Relaxed surfaces of BiMnO3 (P63cm)

Miller indices refer to the conventional cell with roughly a = 6.3 Å, c = 11.7 Å. A slab's termination, or an adsorbate's site, needn't be the most stable one. Unless it was free, the lattice is the bulk crystal's, which may come from another functional.

A (10-10) slab (12 Bi, 12 Mn and 36 O atoms, net moment 16 μB), relaxed in r2SCAN+rVV10:
60
Lattice="6.2052 0 0 0 11.9238 0 0 0 23.7306" pbc="T T F"
Bi 0.006 2.711 7.219
Bi 6.199 8.673 7.219
O 0.12 0.278 7.395
O 6.085 6.24 7.395
O 4.297 4.185 7.555
O 1.908 10.146 7.555
O 2.071 1.875 7.705
O 4.135 7.836 7.705
Mn 1.872 0.034 7.969
Mn 4.333 5.996 7.969
O 0.937 4.084 8.634
O 5.268 10.046 8.634
Mn 5.114 -0.001 8.789
O 5.03 1.894 8.82
Mn 1.091 5.961 8.789
O 1.175 7.856 8.82
Bi 3.088 3.254 9.07
Bi 3.117 9.216 9.07
O 2.962 5.761 9.289
O 3.243 11.723 9.289
O 0.09 0.051 10.837
O 6.115 6.013 10.837
Bi 0.035 2.836 10.915
Bi 6.17 8.798 10.915
O 2.12 1.801 11.2
O 4.086 7.762 11.2
O 4.302 4.059 11.388
Mn 4.246 5.919 11.396
O 1.903 10.021 11.388
Mn 1.959 11.881 11.396
O 1.199 4.059 12.342
Mn 1.144 5.919 12.334
O 5.006 10.021 12.342
Mn 5.061 11.881 12.334
O 5.222 1.801 12.53
O 0.983 7.762 12.53
Bi 3.138 2.836 12.815
Bi 3.067 8.798 12.815
O 3.192 0.051 12.893
O 3.013 6.013 12.893
O 6.064 5.761 14.441
O 0.141 11.723 14.441
Bi 6.19 3.254 14.661
Bi 0.015 9.216 14.661
Mn 2.012 -0.001 14.941
O 1.928 1.894 14.911
Mn 4.193 5.961 14.941
O 4.277 7.856 14.911
O 4.039 4.084 15.097
O 2.166 10.046 15.097
Mn 4.975 0.034 15.761
Mn 1.23 5.996 15.761
O 5.173 1.875 16.026
O 1.032 7.836 16.026
O 1.194 4.185 16.175
O 5.011 10.146 16.175
O 3.223 0.278 16.336
O 2.982 6.24 16.336
Bi 3.109 2.711 16.512
Bi 3.097 8.673 16.512

A (11-20) slab (24 Bi, 24 Mn and 72 O atoms, net moment 32 μB), relaxed in r2SCAN+rVV10 with the first 42 atoms held:
120
Lattice="10.7464 0 0 0 11.9238 0 0 0 26.2291" pbc="T T F"
O 3.578 0.209 11.563
O 7.162 0.209 11.566
Bi 3.578 2.735 11.564
Bi 7.161 2.735 11.565
Bi 10.743 3.332 11.565
O 10.74 5.706 11.566
O 3.58 6.171 11.562
O 7.163 6.171 11.565
Bi 3.58 8.697 11.563
Bi 7.163 8.697 11.564
Bi 10.745 9.294 11.563
O 0.002 11.667 11.561
O 5.373 4.1 12.412
O 1.616 7.818 12.498
O 9.124 7.815 12.499
Mn 1.795 5.959 12.602
Mn 5.37 5.959 12.589
Mn 8.943 5.959 12.603
O 1.95 4.1 12.688
O 8.791 4.102 12.691
O 5.371 7.818 12.796
O 10.742 1.856 13.433
O 3.417 10.062 13.541
O 7.322 10.064 13.539
Mn 3.572 11.921 13.627
Mn 7.17 11.92 13.626
Mn 10.744 11.921 13.64
O 3.75 1.856 13.731
O 6.99 1.853 13.73
O 10.74 10.062 13.817
O 1.787 0.209 14.667
O 8.95 0.209 14.665
Bi 1.787 2.735 14.666
Bi 8.95 2.735 14.665
Bi 5.368 3.332 14.666
O 5.365 5.706 14.668
O 1.789 6.171 14.666
O 8.952 6.171 14.664
Bi 1.788 8.697 14.666
Bi 8.952 8.697 14.664
Bi 5.371 9.294 14.665
O 5.373 11.667 14.663
O 0.009 1.806 7.634
O 3.416 10.138 7.63
O 7.323 10.148 7.64
O 3.665 1.825 7.794
O 7.066 1.813 7.806
O 0.003 10.103 7.826
Mn 0.004 0.002 7.979
Mn 3.561 0.007 7.968
Mn 7.183 0.005 8.01
Bi 1.794 3.022 8.353
Bi 8.95 3.008 8.356
Bi 5.371 3.269 8.423
Bi 1.782 8.757 8.378
Bi 8.958 8.76 8.372
Bi 5.368 9.147 8.368
O 1.786 0.099 8.516
O 8.968 0.102 8.531
O 5.368 11.669 8.509
O 5.379 5.719 9.016
O 1.783 6.081 8.997
O 8.949 6.081 8.954
O 10.732 4.082 9.392
O 3.693 7.882 9.407
O 7.057 7.88 9.414
Mn 3.579 5.945 9.508
Mn 7.167 5.946 9.521
Mn 10.739 6.02 9.516
O 3.489 4.013 9.599
O 7.267 4.015 9.604
O 10.73 7.946 9.644
O 5.373 1.907 10.249
O 1.671 1.914 10.327
O 9.058 1.917 10.337
O 1.908 10.023 10.285
O 8.82 10.018 10.292
Mn 1.79 0.009 10.447
Mn 8.908 0.008 10.468
O 5.376 10.026 10.456
Mn 5.386 11.919 10.513
Mn 10.727 5.958 15.716
O 10.737 4.064 15.773
Mn 3.577 5.97 15.782
Mn 7.205 5.97 15.761
O 3.459 4.061 15.944
O 7.294 4.056 15.938
O 3.696 7.876 15.902
O 7.055 7.879 15.892
O 10.74 7.869 15.98
O 5.383 1.984 16.585
O 1.878 9.975 16.63
O 8.846 9.977 16.625
Mn 5.375 0.058 16.713
Mn 1.788 11.907 16.721
Mn 8.946 11.908 16.708
O 1.673 1.92 16.822
O 9.056 1.918 16.816
O 5.381 10.044 16.837
O 3.584 0.12 17.232
O 10.734 11.681 17.213
O 7.165 0.119 17.275
O 10.745 5.708 17.72
O 3.58 6.061 17.713
O 7.145 6.064 17.699
Bi 10.742 9.231 17.806
Bi 3.585 2.795 17.851
Bi 7.155 2.798 17.857
Bi 10.745 3.185 17.861
Bi 3.573 8.984 17.876
Bi 7.164 8.97 17.873
Mn 8.93 5.967 18.219
Mn 1.805 5.969 18.261
Mn 5.363 5.964 18.25
O 5.364 4.141 18.404
O 1.702 7.787 18.436
O 9.047 7.775 18.423
O 1.951 4.176 18.599
O 8.791 4.186 18.589
O 5.358 7.768 18.595

A (21-30) slab (36 Bi, 36 Mn and 108 O atoms, net moment 48 μB), relaxed in r2SCAN+rVV10 with the first 76 atoms held:
180
Lattice="11.9238 0 0 0 16.4165 0 0 0 27.5742" pbc="T T F"
Mn 11.92 9.763 11.348
Mn 5.959 4.295 11.357
O 1.853 9.96 11.416
O 0.209 15.245 11.353
Bi 2.735 15.245 11.352
O 6.171 15.244 11.352
Bi 8.697 15.244 11.352
O 4.1 4.159 11.471
O 4.1 0.745 11.847
O 1.856 6.218 11.833
Mn 5.959 0.782 12.02
Mn 11.921 6.256 12.036
Bi 3.332 11.729 12.029
O 5.706 11.732 12.03
Bi 9.294 11.726 12.028
O 11.667 11.723 12.027
O 7.818 0.82 12.223
O 10.062 6.293 12.21
O 10.062 2.879 12.585
O 7.815 13.495 12.64
Mn 11.921 2.743 12.699
O 0.209 8.211 12.704
Bi 2.735 8.211 12.704
O 6.171 8.209 12.703
Bi 8.697 8.209 12.704
Mn 5.959 13.692 12.708
O 1.856 2.588 12.835
O 4.102 13.858 12.766
O 7.818 10.314 13.251
O 10.064 15.461 13.321
O 0.209 4.692 13.383
Bi 2.735 4.693 13.383
O 6.171 4.691 13.383
Bi 8.697 4.691 13.382
Mn 5.959 10.158 13.388
Mn 11.92 15.626 13.378
O 1.853 15.823 13.446
O 4.1 10.022 13.501
O 4.1 6.609 13.877
O 1.856 12.082 13.863
Mn 5.959 6.646 14.05
Bi 3.332 1.176 14.059
O 5.706 1.179 14.06
Bi 9.294 1.173 14.058
O 11.667 1.17 14.057
Mn 11.921 12.12 14.067
O 10.062 12.156 14.24
O 7.818 6.684 14.253
O 10.062 8.743 14.616
O 7.815 2.942 14.67
Mn 5.959 3.139 14.739
Mn 11.921 8.607 14.729
O 0.209 14.075 14.734
Bi 2.735 14.074 14.735
O 6.171 14.073 14.733
Bi 8.697 14.073 14.734
O 4.102 3.305 14.796
O 1.856 8.451 14.866
O 7.818 16.178 15.281
O 10.064 4.908 15.351
Mn 11.92 5.073 15.408
O 0.209 10.556 15.414
Bi 2.735 10.556 15.413
O 6.171 10.554 15.413
Bi 8.697 10.555 15.412
Mn 5.959 16.022 15.418
O 1.853 5.27 15.477
O 4.1 15.886 15.531
O 1.856 1.529 15.894
O 4.1 12.473 15.907
Mn 11.921 1.567 16.097
Bi 3.332 7.039 16.089
O 5.706 7.042 16.09
Bi 9.294 7.037 16.088
O 11.667 7.034 16.087
Mn 5.959 12.509 16.08
O 10.105 14.436 7.518
O 1.812 14.537 7.635
Bi 9.208 0.037 7.924
Mn 11.918 14.593 7.857
Bi 3.317 0.017 7.961
O 11.726 0.011 7.998
O 1.783 11.108 8.096
O 5.682 16.386 8.113
O 10.103 10.959 8.37
Mn 11.919 11.058 8.517
Bi 3.024 12.888 8.476
Bi 8.834 12.882 8.564
O 7.735 1.654 8.721
O 11.882 12.898 8.714
O 10.167 7.676 8.834
O 4.132 1.897 8.857
O 1.819 7.306 9.023
Mn 5.945 1.53 9.093
O 7.914 15.057 9.057
Mn 0.021 7.529 9.206
Bi 8.696 9.373 9.246
O 6.111 13.03 9.179
Mn 5.976 14.879 9.239
Bi 2.824 9.396 9.308
O 4.041 14.908 9.338
O 0.31 9.393 9.398
O 10.15 3.757 9.454
O 1.772 4.151 9.64
O 1.917 0.325 9.661
Mn 0.02 0.401 9.81
O 10.051 0.36 9.894
Mn 11.904 3.921 9.923
Bi 9.224 5.882 9.943
O 6.149 9.49 9.875
O 4.076 11.278 9.89
Bi 3.271 5.856 9.963
Mn 6.023 11.339 10.024
O 11.592 5.854 10.106
O 7.953 11.377 10.13
O 1.919 13.181 10.42
O 9.996 13.408 10.419
O 5.678 5.971 10.539
Bi 2.827 2.393 10.618
Bi 8.756 2.402 10.577
O 7.884 7.651 10.603
Mn 0.01 13.42 10.552
O 0.162 2.215 10.714
Mn 5.936 7.82 10.684
O 3.99 7.967 10.718
O 6.13 2.38 10.805
O 10.024 9.599 11.112
O 7.848 4.432 11.191
O 10.021 1.637 16.278
O 7.86 12.56 16.392
O 0.149 3.498 16.617
O 6.037 3.658 16.701
Mn 11.872 14.488 16.745
O 9.934 14.586 16.678
Bi 2.843 3.458 16.806
Bi 8.842 3.497 16.86
Mn 5.973 8.957 16.859
O 1.905 14.387 16.882
O 7.887 8.898 16.998
O 4.062 9.151 17.013
O 0.12 16.336 17.002
O 6.246 0.038 17.329
O 9.965 10.865 17.352
Mn 11.899 10.958 17.412
Bi 2.693 0.028 17.515
Bi 8.706 0.017 17.487
Mn 5.967 1.959 17.541
O 1.918 11.117 17.507
O 11.653 12.816 17.548
O 4.149 1.796 17.641
Mn 5.939 5.428 17.647
O 7.83 5.649 17.598
O 4.03 5.395 17.762
O 5.62 12.897 18.027
O 7.696 2.025 18.141
O 1.961 7.308 18.09
Bi 3.211 12.913 18.135
Mn 0.032 7.428 18.208
O 0.049 9.257 18.178
Bi 9.249 12.917 18.156
Mn 5.941 14.783 18.179
Mn 0.033 4.331 18.356
O 10.013 7.298 18.401
O 10.123 4.255 18.516
O 7.725 14.635 18.493
O 4.164 15.045 18.457
O 6.06 9.384 18.745
O 1.805 3.922 18.764
Bi 2.891 9.4 18.924
Bi 8.95 9.431 18.907
Mn 5.961 11.22 18.945
O 7.776 11.355 19.111
O 0.242 5.907 19.325
O 4.172 11.147 19.354
Bi 2.699 5.833 19.493
O 6.079 5.862 19.46
Bi 8.771 5.872 19.508
Mn 5.953 7.693 19.614
O 4.123 7.781 19.771
O 7.777 7.825 19.949
